Relaxed structures: P42/nmc HfO2(100) on Fd-3m Lu2Sn2O7(110)

4 cells of HfO2(100) on 1 of Lu2Sn2O7(110), with [010] along [1-10]; the film is strained by +1.6% and −0.6% in the plane and −0.5% along its normal. The learned potential PET-MAD placed the film on the substrate, for up to three pairs of terminations. DFT then relaxed up to 6 Å on each side of the interface, with the rest of the substrate held and the rest of the film rigid, and the same atoms of each slab alone.

The interface (44 Hf, 20 Lu, 158 O and 20 Sn atoms), relaxed in r2SCAN+rVV10:
242
Lattice="7.2409 0 0 0 10.2401 0 0 0 51.2" pbc="T T F"
O 1.722 7.585 6.61
O 5.515 7.587 6.612
Sn 7.239 8.691 6.806
Lu 3.616 8.933 6.918
O 1.474 10.149 6.946
O 5.764 10.148 6.947
O 3.619 0.837 7.957
O 7.24 2.201 8.4
Sn 1.728 1.209 8.473
Sn 5.511 1.209 8.473
O 3.618 5.101 8.461
Lu 1.815 6.453 8.618
Lu 5.422 6.455 8.614
O 7.238 5.31 8.672
O 3.619 7.937 8.707
O 0 8.06 8.679
O 2.063 2.606 9.922
O 5.174 2.607 9.92
O 1.659 0.01 10.103
O 5.583 0.01 10.102
Sn 3.62 3.919 10.149
Lu -0.001 3.9 10.228
Sn 0 9.012 10.421
Lu 3.622 8.85 10.614
O 2.054 5.109 10.661
O 5.184 5.111 10.662
O 1.563 7.726 10.73
O 5.678 7.727 10.731
O -0.001 2.585 12.15
O 3.62 2.962 12.107
Lu 1.83 1.363 12.172
Lu 5.411 1.359 12.175
O 7.239 5.459 12.23
Sn 1.794 6.372 12.218
Sn 5.445 6.373 12.218
O 3.619 7.306 12.248
O 0 9.955 12.194
O 3.619 0.043 12.253
O 2.05 5.12 13.777
O 5.191 5.12 13.777
O 1.571 7.68 13.777
O 5.67 7.68 13.777
Lu 0 3.84 14.017
Sn 3.62 3.84 14.017
Sn 0 8.96 14.017
Lu 3.62 8.96 14.017
O 1.571 0 14.256
O 5.67 0 14.256
O 2.05 2.56 14.256
O 5.191 2.56 14.256
O 3.62 0.338 15.827
Sn 1.81 1.28 15.827
Sn 5.431 1.28 15.827
O 0 2.221 15.827
O 3.62 4.782 15.827
O 0 5.12 15.827
Lu 1.81 6.4 15.827
Lu 5.431 6.4 15.827
O 3.62 7.68 15.827
O 0 8.019 15.827
O 1.571 0 17.398
O 5.67 0 17.398
O 2.05 2.56 17.398
O 5.191 2.56 17.398
Lu 0 3.84 17.637
Sn 3.62 3.84 17.637
Sn 0 8.96 17.637
Lu 3.62 8.96 17.637
O 2.05 5.12 17.876
O 5.191 5.12 17.876
O 1.571 7.68 17.876
O 5.67 7.68 17.876
O 3.62 0.036 19.373
Lu 1.84 1.361 19.434
Lu 5.401 1.36 19.434
O 0 2.563 19.415
O 0 5.437 19.409
Sn 1.795 6.374 19.422
Sn 5.446 6.374 19.422
O 3.62 7.332 19.416
O 3.62 2.901 19.507
O 0 9.95 19.503
O 2.078 5.076 20.926
O 5.163 5.076 20.926
O 1.521 7.685 20.953
O 5.72 7.685 20.953
Lu 3.62 8.835 21.041
Lu 0 3.908 21.287
Sn 0 9.008 21.285
Sn 3.62 3.842 21.442
O 1.972 2.584 21.562
O 5.269 2.584 21.562
O 1.752 10.183 21.561
O 5.489 10.183 21.561
O 0 5.339 22.805
Lu 1.85 6.411 22.883
Lu 5.391 6.411 22.883
O 3.621 7.895 22.895
Sn 1.796 1.232 23.093
Sn 5.445 1.232 23.093
O 3.621 5.069 23.084
O 0 8.169 23.113
O 0 2.061 23.237
O 3.621 1.593 23.721
O 1.638 10.139 24.678
O 5.603 10.139 24.678
O 1.82 7.216 24.933
O 5.421 7.216 24.933
Lu 3.62 8.587 24.949
Sn 0 8.74 25.016
O 0.001 2.31 26.567
O 3.62 2.302 26.641
O 3.621 5.104 26.64
O 3.621 10.087 26.575
O 0 5.134 26.671
O 0 7.644 26.709
O 0 10.091 26.686
Hf 1.831 1.005 26.775
Hf 5.41 1.004 26.775
Hf 1.822 6.202 26.805
Hf 5.419 6.202 26.805
O 3.621 7.572 26.828
Hf 0 3.597 28.173
Hf 3.621 3.624 28.205
O 1.784 2.202 28.408
O 5.458 2.202 28.407
O 1.817 4.711 28.433
O 5.425 4.711 28.433
Hf 3.62 8.8 28.443
O 1.836 9.892 28.398
O 5.404 9.892 28.398
O 1.735 7.331 28.495
O 5.506 7.331 28.495
Hf 0 8.783 28.479
O 0 0.166 30.162
O 3.621 0.188 30.216
Hf 1.81 1.225 30.24
Hf 5.431 1.225 30.24
O 0 2.738 30.187
O 3.621 2.74 30.174
O 3.621 7.847 30.224
O 0 5.305 30.306
O 3.621 5.311 30.301
Hf 1.805 6.245 30.276
Hf 5.437 6.245 30.276
O 0 7.844 30.271
O 1.81 2.228 31.993
O 5.431 2.228 31.993
Hf 0.001 3.776 31.994
Hf 3.621 3.776 31.994
O 1.81 4.78 31.993
O 5.431 4.78 31.993
O 1.81 7.349 31.993
O 5.431 7.349 31.993
Hf 0.001 8.896 31.994
Hf 3.621 8.896 31.994
O 1.81 9.9 31.993
O 5.431 9.9 31.993
O 3.619 0.197 33.767
O 7.24 0.197 33.767
Hf 1.808 1.201 33.767
Hf 5.429 1.201 33.767
O -0.001 2.749 33.767
O 3.62 2.749 33.767
O 3.619 5.317 33.767
O 7.24 5.317 33.767
Hf 1.808 6.321 33.767
Hf 5.429 6.321 33.767
O -0.001 7.869 33.767
O 3.62 7.869 33.767
O 1.81 2.228 35.54
O 5.431 2.228 35.54
Hf 0.001 3.776 35.541
Hf 3.621 3.776 35.541
O 1.81 4.78 35.54
O 5.431 4.78 35.54
O 1.81 7.349 35.54
O 5.431 7.349 35.54
Hf 0.001 8.896 35.541
Hf 3.621 8.896 35.541
O 1.81 9.9 35.54
O 5.431 9.9 35.54
O 3.619 0.197 37.314
O 7.24 0.197 37.314
Hf 1.808 1.201 37.314
Hf 5.429 1.201 37.314
O -0.001 2.749 37.314
O 3.62 2.749 37.314
O 3.619 5.317 37.314
O 7.24 5.317 37.314
Hf 1.808 6.321 37.314
Hf 5.429 6.321 37.314
O -0.001 7.869 37.314
O 3.62 7.869 37.314
O 1.81 2.228 39.087
O 5.431 2.228 39.087
Hf 0.001 3.776 39.087
Hf 3.621 3.776 39.087
O 1.81 4.78 39.087
O 5.431 4.78 39.087
O 1.81 7.349 39.087
O 5.431 7.349 39.087
Hf 0.001 8.896 39.087
Hf 3.621 8.896 39.087
O 1.81 9.9 39.087
O 5.431 9.9 39.087
O 3.618 0.223 40.746
O 7.238 0.223 40.746
O 3.618 5.343 40.746
O 7.238 5.343 40.746
Hf 1.805 1.144 40.759
Hf 5.425 1.144 40.759
Hf 1.805 6.264 40.759
Hf 5.425 6.264 40.759
O 0.007 2.764 40.91
O 3.627 2.764 40.91
O 0.007 7.884 40.91
O 3.627 7.884 40.91
O 1.815 2.019 42.665
O 5.435 2.019 42.665
O 1.812 4.535 42.683
O 5.433 4.535 42.683
O 1.815 7.139 42.665
O 5.435 7.139 42.665
O 1.812 9.655 42.683
O 5.433 9.655 42.683
Hf 0.004 3.357 42.936
Hf 3.624 3.357 42.936
Hf 0.004 8.477 42.936
Hf 3.624 8.477 42.936
Hf 1.812 0.747 44.207
Hf 5.433 0.747 44.207
Hf 1.812 5.867 44.207
Hf 5.433 5.867 44.207
O 0.004 2.038 44.474
O 3.625 2.038 44.474
O 0.001 4.744 44.526
O 3.622 4.744 44.526
O 0.004 7.158 44.474
O 3.625 7.158 44.474
O 0.001 9.864 44.526
O 3.622 9.864 44.526

The strained slab of P42/nmc HfO2(100) alone (44 Hf and 88 O atoms), relaxed in r2SCAN+rVV10:
132
Lattice="7.2409 0 0 0 10.2401 0 0 0 32" pbc="T T F"
O 0.001 4.759 7.032
O 3.62 4.759 7.032
O 0 9.879 7.032
O 3.619 9.879 7.032
O 3.621 2.054 7.078
O 7.24 2.054 7.079
O 3.619 7.174 7.079
O 7.239 7.174 7.079
Hf 1.81 0.762 7.345
Hf 5.43 0.763 7.345
Hf 1.81 5.882 7.345
Hf 5.431 5.883 7.345
Hf 0 3.376 8.616
Hf 3.621 3.376 8.616
Hf -0.001 8.496 8.616
Hf 3.62 8.496 8.616
O 1.81 2.038 8.877
O 5.43 2.038 8.878
O 1.811 4.553 8.869
O 5.432 4.552 8.868
O 1.808 7.158 8.878
O 5.429 7.158 8.878
O 1.81 9.673 8.869
O 5.43 9.673 8.868
O 3.619 2.763 10.636
O 7.24 2.763 10.636
O 3.616 7.883 10.636
O 7.237 7.883 10.636
O 0.001 0.222 10.79
O 3.622 0.222 10.79
Hf 1.813 1.151 10.778
Hf 5.433 1.151 10.778
O 0.002 5.342 10.79
O 3.623 5.342 10.79
Hf 1.815 6.271 10.778
Hf 5.436 6.271 10.778
O 1.811 2.239 12.452
O 5.431 2.239 12.452
Hf 0.001 3.786 12.453
Hf 3.622 3.786 12.453
O 1.811 4.791 12.452
O 5.431 4.791 12.452
O 1.811 7.359 12.452
O 5.431 7.359 12.452
Hf 0.001 8.906 12.453
Hf 3.622 8.906 12.453
O 1.811 9.911 12.452
O 5.431 9.911 12.452
O 3.62 0.207 14.227
O 7.24 0.207 14.227
Hf 1.809 1.212 14.226
Hf 5.429 1.212 14.226
O 0 2.759 14.227
O 3.62 2.759 14.227
O 3.62 5.328 14.227
O 7.24 5.328 14.227
Hf 1.809 6.332 14.226
Hf 5.429 6.332 14.226
O 0 7.879 14.227
O 3.62 7.879 14.227
O 1.811 2.239 15.999
O 5.431 2.239 15.999
Hf 0.001 3.786 16
Hf 3.622 3.786 16
O 1.811 4.791 15.999
O 5.431 4.791 15.999
O 1.811 7.359 15.999
O 5.431 7.359 15.999
Hf 0.001 8.906 16
Hf 3.622 8.906 16
O 1.811 9.911 15.999
O 5.431 9.911 15.999
O 3.62 0.207 17.773
O 7.24 0.207 17.773
Hf 1.809 1.212 17.773
Hf 5.429 1.212 17.773
O 0 2.759 17.774
O 3.62 2.759 17.774
O 3.62 5.328 17.773
O 7.24 5.328 17.773
Hf 1.809 6.332 17.773
Hf 5.429 6.332 17.773
O 0 7.879 17.774
O 3.62 7.879 17.774
O 1.811 2.239 19.546
O 5.431 2.239 19.546
Hf 0.001 3.786 19.547
Hf 3.622 3.786 19.547
O 1.811 4.791 19.546
O 5.431 4.791 19.546
O 1.811 7.359 19.546
O 5.431 7.359 19.546
Hf 0.001 8.906 19.547
Hf 3.622 8.906 19.547
O 1.811 9.911 19.546
O 5.431 9.911 19.546
O 3.618 0.233 21.206
O 7.238 0.233 21.206
Hf 1.805 1.154 21.218
Hf 5.425 1.154 21.218
O 3.618 5.353 21.206
O 7.238 5.353 21.206
Hf 1.805 6.274 21.218
Hf 5.425 6.274 21.218
O 0.007 2.775 21.37
O 3.627 2.775 21.37
O 0.007 7.895 21.37
O 3.627 7.895 21.37
O 1.815 2.03 23.124
O 5.436 2.03 23.124
O 1.813 4.546 23.143
O 5.433 4.546 23.143
O 1.815 7.15 23.124
O 5.436 7.15 23.124
O 1.813 9.666 23.143
O 5.433 9.666 23.143
Hf 0.004 3.367 23.396
Hf 3.624 3.367 23.396
Hf 0.004 8.488 23.396
Hf 3.624 8.488 23.396
Hf 1.813 0.758 24.666
Hf 5.433 0.758 24.666
Hf 1.813 5.878 24.666
Hf 5.433 5.878 24.666
O 0.004 2.048 24.933
O 3.625 2.048 24.933
O 0.004 7.168 24.933
O 3.625 7.168 24.933
O 0.002 4.755 24.986
O 3.622 4.755 24.986
O 0.002 9.875 24.986
O 3.622 9.875 24.986
